Relaxed structures: Pnma SnS(100) on R-3m Ba2PCl(0001)

2 cells of SnS(100) on 2 of Ba2PCl(0001), with [001] along [2-1-10]; the film is strained by +4.9% and +1.5% in the plane and −2.3% along its normal. The learned potential PET-MAD placed the film on the substrate, for up to three pairs of terminations. DFT then relaxed up to 6 Å on each side of the interface, with the rest of the substrate held and the rest of the film rigid, and the same atoms of each slab alone.

The interface (12 Ba, 6 Cl, 6 P, 16 S and 16 Sn atoms), relaxed in r2SCAN+rVV10:
56
Lattice="2.3223 4.0223 0 -6.9668 4.0223 0 0 0 57.6" pbc="T T F"
Cl 0.068 5.323 7.036
Ba -2.21 3.953 8.752
Ba 2.219 4.08 8.903
P -2.333 6.705 10.466
P 0.005 2.676 10.581
Ba -4.603 5.333 12.18
Ba -0.044 5.386 12.21
Cl 0 0 14.28
Cl -2.322 4.022 14.28
Ba -4.645 2.681 16.316
Ba 0 2.682 16.316
P -2.322 1.341 18.001
P -4.645 5.363 18.001
Ba 0 0 19.686
Ba -2.322 4.022 19.686
Cl -4.645 2.682 21.722
Cl 0 2.682 21.722
Ba -4.635 5.348 23.773
Ba -0.018 5.361 23.766
P 2.298 4.026 25.442
P -2.305 3.995 25.456
Ba 0.042 2.654 27.136
Ba -2.376 6.712 27.167
Cl -4.671 5.352 28.734
Sn -2.27 1.772 31.288
Sn -5.727 3.78 31.253
S 0.301 2.237 31.604
S -3.123 4.221 31.666
S -0.247 5.236 33.784
S -3.739 7.249 33.82
Sn 0.642 2.749 34.159
Sn -2.846 4.774 34.197
Sn -1.757 2.628 36.729
Sn -5.24 4.64 36.729
S 1.459 4.17 37.087
S -2.025 6.181 37.087
S -1.447 3.163 39.297
S -4.93 5.174 39.297
Sn 1.141 3.632 39.654
Sn -2.342 5.643 39.654
Sn -2.268 1.746 42.183
Sn -5.752 3.757 42.183
S 0.318 2.217 42.537
S -3.165 4.228 42.537
S -0.261 5.232 44.749
S -3.744 7.243 44.749
Sn 0.635 2.752 45.105
Sn -2.848 4.763 45.105
Sn -1.744 2.678 47.682
Sn -5.227 4.689 47.682
S 1.469 4.219 48.035
S -2.015 6.23 48.035
S -1.426 3.218 50.209
S -4.909 5.229 50.209
Sn 1.173 3.693 50.567
Sn -2.311 5.704 50.567

The strained slab of Pnma SnS(100) alone (16 S and 16 Sn atoms), relaxed in r2SCAN+rVV10:
32
Lattice="2.3223 4.0223 0 -6.9668 4.0223 0 0 0 33.6" pbc="T T F"
Sn -2.273 1.735 7.16
Sn -5.756 3.746 7.16
S 0.322 2.206 7.504
S -3.162 4.217 7.504
S -0.253 5.235 9.682
S -3.737 7.246 9.682
Sn 0.633 2.748 10.039
Sn -2.85 4.759 10.039
Sn -1.747 2.658 12.609
Sn -5.231 4.669 12.609
S 1.469 4.199 12.967
S -2.015 6.21 12.967
S -1.437 3.192 15.178
S -4.92 5.203 15.178
Sn 1.151 3.661 15.534
Sn -2.332 5.672 15.534
Sn -2.259 1.775 18.063
Sn -5.742 3.787 18.063
S 0.328 2.246 18.417
S -3.155 4.258 18.417
S -0.251 5.261 20.629
S -3.734 7.272 20.629
Sn 0.645 2.781 20.985
Sn -2.838 4.792 20.985
Sn -1.734 2.707 23.563
Sn -5.217 4.718 23.563
S 1.479 4.248 23.916
S -2.005 6.26 23.916
S -1.416 3.247 26.089
S -4.899 5.259 26.089
Sn 1.183 3.722 26.447
Sn -2.301 5.733 26.447
